Relaxed structures from a DFT study of interstitial F in amorphous In-Ga-Zn oxide (In:Ga:Zn = 4:1:1)

They can include metastable forms and reference structures, such as a clean host or a free molecule. Learned potentials proposed many of the starting structures, and made any amorphous part.

A periodic cell (FGa12In48O102Zn12, charge -1), relaxed in r2SCAN:
175
Lattice="13.1555 0 0 0 13.1555 0 0 0 13.1555" pbc="T T T"
O 1.179 0.575 0.182
O 4.938 3.412 0.183
In 3.482 7.331 0.167
In 7.129 6.845 0.385
In 8.895 3.691 0.454
O 9.651 11.093 0.631
O 2.381 5.556 0.732
In 6.011 1.649 0.785
O 2.501 11.469 0.849
Ga 11.469 1.475 0.932
O 9.646 1.72 1.03
O 12.122 5.18 1.142
In 10.517 6.582 1.085
O 0.849 8.167 1.113
In 3.035 0.408 1.155
In 0.434 11.944 1.272
O 11.656 12.848 1.268
O 5.406 10.949 1.413
O 7.426 0.168 1.549
O 8.841 7.883 1.547
In 3.731 4.206 1.623
O 7.375 3.041 1.772
In 0.669 6.203 1.927
In 3.643 9.998 1.969
O 9.728 4.692 2.137
O 6.405 5.888 2.054
O 2.779 2.396 2.212
O 3.816 7.928 2.159
O 4.796 0.542 2.421
O 12.037 2.418 2.435
O 12.395 10.675 2.593
In 10.466 11.457 2.563
Ga 11.665 4.241 2.694
O 11.869 7.252 2.825
O 1.343 0.071 2.862
In 8.57 1.482 2.875
In 6.325 12.056 2.88
In 0.098 8.87 3.093
In 0.879 2.238 3.212
O 0.614 4.395 3.174
In 7.746 4.803 3.198
O 8.44 10.955 3.248
In 5.146 6.965 3.398
In 8.327 8.744 3.388
O 2.031 10.121 3.404
O 3.89 5.102 3.509
O 6.274 8.759 3.473
O 1.538 7.107 3.777
O 10.118 0.068 3.863
In 3.841 1.649 3.963
O 7.301 0.332 4.242
O 8.647 6.552 4.211
O 8.315 3.069 4.362
O 5.202 11.1 4.402
O 5.431 2.819 4.456
O 11.191 4.729 4.485
In 10.743 6.896 4.513
O 10.133 8.985 4.48
In 2.078 5.149 4.632
In 1.523 11.958 4.561
O 6.251 5.607 4.754
Zn 8.649 12.179 4.809
O 2.395 2.9 5.016
In 2.44 8.72 5.008
O 0.021 1.901 5.118
O 3.022 0.214 5.21
In 11.574 0.623 5.274
Ga 5.898 9.523 5.264
Ga 5.07 4.337 5.433
O 4.536 8.133 5.383
O 0.173 8.893 5.369
O 12.795 11.984 5.441
Zn 9.551 4.016 5.492
In 6.952 1.904 5.662
O 7.515 8.556 5.732
Ga 7.393 6.657 5.818
O 2.632 10.672 5.989
In 12.457 3.783 6.088
O 0.652 5.327 6.085
In 4.403 12.087 6.145
O 10.684 2.681 6.288
O 3.707 5.238 6.33
In 9.425 9.168 6.435
O 8.757 11.254 6.448
Ga 1.812 1.915 6.546
O 11.159 7.141 6.539
Zn 12.621 10.306 6.489
O 8.501 5.317 6.596
O 5.653 0.549 6.841
In 0.207 7.222 6.752
O 2.358 7.643 6.786
O 8.327 1.011 6.946
O 6.005 3.553 6.92
O 5.834 10.672 6.941
Ga 4.198 7.035 6.983
O 11.146 0.175 7.255
O 6.141 6.752 7.32
O 1.433 0.354 7.5
O 0.522 2.908 7.558
O 11.02 9.902 7.63
In 7.334 12.422 7.582
Zn 10.295 11.684 7.657
Zn 9.9 1.762 7.783
O 3.221 2.497 7.8
Ga 2.349 10.631 7.823
F 11.822 4.969 7.91
In 9.972 6.077 7.974
Zn 12.905 12.827 7.965
O 0.57 10.775 8.134
O 8.94 8.02 8.177
O 3.606 11.995 8.204
In 5.2 1.977 8.364
In 3.096 4.524 8.378
In 7.175 4.594 8.371
O 3.824 6.522 8.798
O 0.386 7.282 8.813
Zn 7.06 7.781 8.832
O 3.331 9.391 8.789
O 9.114 4.55 9.102
In 5.039 10.623 9.105
O 9.058 11.947 9.179
In 2.494 0.341 9.324
O 6.834 2.732 9.329
Ga 0.435 3.142 9.343
O 6.488 12.19 9.448
In 10.431 8.799 9.551
O 9.902 1.59 9.702
O 1.466 4.683 9.669
In 2.212 7.841 9.661
O 6.682 9.462 9.671
O 11.986 12.376 9.654
O 6.927 6.086 9.936
In 12.467 5.935 9.99
O 10.529 6.687 9.982
O 4.311 1.098 10.084
O 4.317 4.057 10.136
Ga 10.331 12.992 10.08
O 1.007 1.634 10.241
O 12.219 3.865 10.301
In 0.107 10.825 10.303
Ga 7.842 10.859 10.265
Zn 8.064 2.17 10.622
O 12.118 9.172 10.552
O 1.778 12.04 10.605
In 4.967 5.983 10.664
Zn 9.005 5.384 10.86
O 9.276 9.835 10.906
Zn 10.906 2.73 11.043
O 1.543 9.237 11.154
O 4.638 11.231 11.188
Zn 5.644 13.027 11.18
O 2.985 6.689 11.319
In 4.01 2.577 11.611
O 9.198 3.412 11.633
In 1.67 5.099 11.837
O 0.131 6.45 11.816
O 7.287 11.52 11.941
O 10.196 12.994 11.877
O 7.103 1.163 12.037
In 2.728 10.793 11.957
Ga 0.739 1.785 12.082
O 2.059 3.125 12.3
In 12.986 8.54 12.418
O 12.117 2.101 12.488
O 12.947 10.84 12.647
O 5.287 6.444 12.652
O 7.204 8.713 12.7
In 5.806 10.19 12.664
Zn 11.257 11.66 12.727
O 4.416 0.771 12.753
O 8.808 5.78 12.8
In 9.215 9.227 12.929
O 11.001 8.162 13.014
O 3.875 9.317 12.983
In 8.471 12.894 12.981

A periodic cell (FGa12In48O102Zn12, charge -1), relaxed in HSE06:
175
Lattice="13.1555 0 0 0 13.1555 0 0 0 13.1555" pbc="T T T"
In 3.571 7.3 0.147
O 1.194 0.577 0.175
O 4.889 3.403 0.211
In 7.16 6.856 0.387
In 8.909 3.704 0.46
O 9.646 11.098 0.622
O 2.384 5.584 0.717
In 6.006 1.664 0.773
O 2.488 11.463 0.833
Ga 11.465 1.488 0.93
In 3.034 0.398 1.149
O 9.65 1.742 1.057
In 10.533 6.612 1.113
O 0.777 8.191 1.141
O 12.136 5.229 1.165
In 0.427 11.953 1.265
O 11.656 12.862 1.262
O 5.368 10.937 1.437
O 7.415 0.17 1.538
In 3.643 4.173 1.623
O 8.865 7.895 1.557
O 7.377 3.048 1.749
In 0.688 6.231 1.936
In 3.599 9.969 1.933
O 9.734 4.707 2.125
O 6.444 5.919 2.055
O 3.842 7.913 2.127
O 2.752 2.367 2.232
O 4.789 0.557 2.403
O 12.063 2.45 2.397
In 10.463 11.478 2.542
O 12.381 10.69 2.593
Ga 11.684 4.259 2.692
O 1.324 0.057 2.862
In 8.552 1.493 2.864
O 11.843 7.27 2.863
In 6.296 12.077 2.869
O 0.652 4.398 3.148
In 0.062 8.881 3.103
In 0.863 2.231 3.229
In 7.757 4.813 3.186
O 8.471 10.944 3.236
In 5.147 6.948 3.386
In 8.334 8.743 3.389
O 2.036 10.109 3.4
O 3.87 5.096 3.474
O 6.294 8.723 3.484
O 1.548 7.103 3.77
O 10.125 0.063 3.861
In 3.828 1.633 3.967
O 7.305 0.342 4.22
O 8.646 6.532 4.226
O 8.293 3.074 4.349
O 5.287 11.111 4.436
O 5.396 2.791 4.51
O 11.193 4.726 4.475
In 10.73 6.888 4.539
O 10.102 8.957 4.521
In 1.545 11.941 4.546
In 2.081 5.141 4.619
O 6.243 5.593 4.744
Zn 8.639 12.171 4.788
O 2.364 2.85 5.022
In 2.43 8.709 4.998
O 13.102 1.928 5.093
O 3.076 0.137 5.15
In 11.588 0.584 5.254
Ga 5.9 9.502 5.258
O 4.52 8.133 5.355
O 0.175 8.873 5.371
Zn 9.536 4.021 5.481
Ga 5.097 4.326 5.472
O 12.834 11.981 5.451
In 6.949 1.884 5.66
O 7.504 8.551 5.748
Ga 7.381 6.651 5.813
O 0.641 5.308 6.048
O 2.636 10.65 5.989
In 12.437 3.777 6.096
In 4.415 12.063 6.156
O 10.66 2.726 6.327
O 3.713 5.222 6.326
In 9.389 9.191 6.447
O 8.731 11.266 6.448
O 11.193 7.1 6.545
Zn 12.622 10.288 6.489
Ga 1.831 1.971 6.606
O 8.496 5.332 6.616
In 0.225 7.189 6.747
O 2.361 7.625 6.761
O 5.646 0.542 6.858
O 6.045 3.546 6.937
O 8.303 0.994 6.952
Ga 4.193 7.028 6.961
O 5.819 10.66 6.97
O 11.155 0.164 7.226
O 6.113 6.777 7.289
O 1.457 0.396 7.516
O 0.516 2.928 7.572
O 11.002 9.91 7.617
In 7.315 12.413 7.59
Zn 10.272 11.693 7.66
Zn 9.893 1.739 7.772
O 3.258 2.551 7.793
Ga 2.35 10.619 7.817
F 11.835 4.969 7.934
Zn 12.921 12.814 7.938
In 9.983 6.083 7.973
O 0.574 10.793 8.132
O 8.954 8.023 8.173
O 3.596 11.982 8.21
In 5.21 1.974 8.37
In 3.123 4.544 8.404
In 7.213 4.569 8.383
O 3.824 6.527 8.791
O 0.418 7.265 8.805
Zn 7.056 7.783 8.796
O 3.313 9.39 8.806
O 9.135 4.57 9.114
In 5.031 10.612 9.11
O 9.053 11.939 9.194
In 2.493 0.316 9.343
O 6.835 2.726 9.341
Ga 0.456 3.155 9.361
In 10.431 8.806 9.549
O 6.481 12.175 9.45
O 11.981 12.379 9.643
O 9.909 1.584 9.701
O 1.494 4.682 9.678
In 2.216 7.841 9.682
O 6.67 9.455 9.664
O 6.915 6.08 9.885
In 12.477 5.948 9.988
O 10.554 6.703 9.964
O 4.292 1.114 10.078
Ga 10.329 12.989 10.083
O 4.325 4.061 10.159
O 1.034 1.647 10.253
O 12.251 3.884 10.325
In 0.098 10.835 10.3
Ga 7.828 10.843 10.268
O 12.11 9.193 10.548
Zn 8.072 2.169 10.637
In 4.985 5.979 10.64
O 1.773 12.025 10.608
Zn 9.036 5.39 10.871
O 9.253 9.803 10.903
Zn 10.915 2.741 11.026
O 1.529 9.237 11.16
O 4.63 11.218 11.198
Zn 5.627 13.025 11.175
O 3.018 6.688 11.316
In 3.992 2.584 11.619
O 9.209 3.412 11.649
In 1.678 5.123 11.833
O 0.156 6.479 11.792
O 7.274 11.507 11.942
O 10.165 12.992 11.875
O 7.096 1.156 12.042
In 2.722 10.776 11.95
Ga 0.742 1.798 12.091
O 2.051 3.152 12.304
In 12.973 8.555 12.419
O 12.117 2.088 12.48
O 5.348 6.447 12.609
O 12.936 10.853 12.646
In 5.795 10.201 12.69
Zn 11.25 11.682 12.73
O 4.408 0.785 12.751
O 8.816 5.787 12.8
O 7.202 8.742 12.761
In 9.217 9.234 12.932
O 10.992 8.165 13.006
O 3.871 9.302 12.973
In 8.446 12.878 12.973
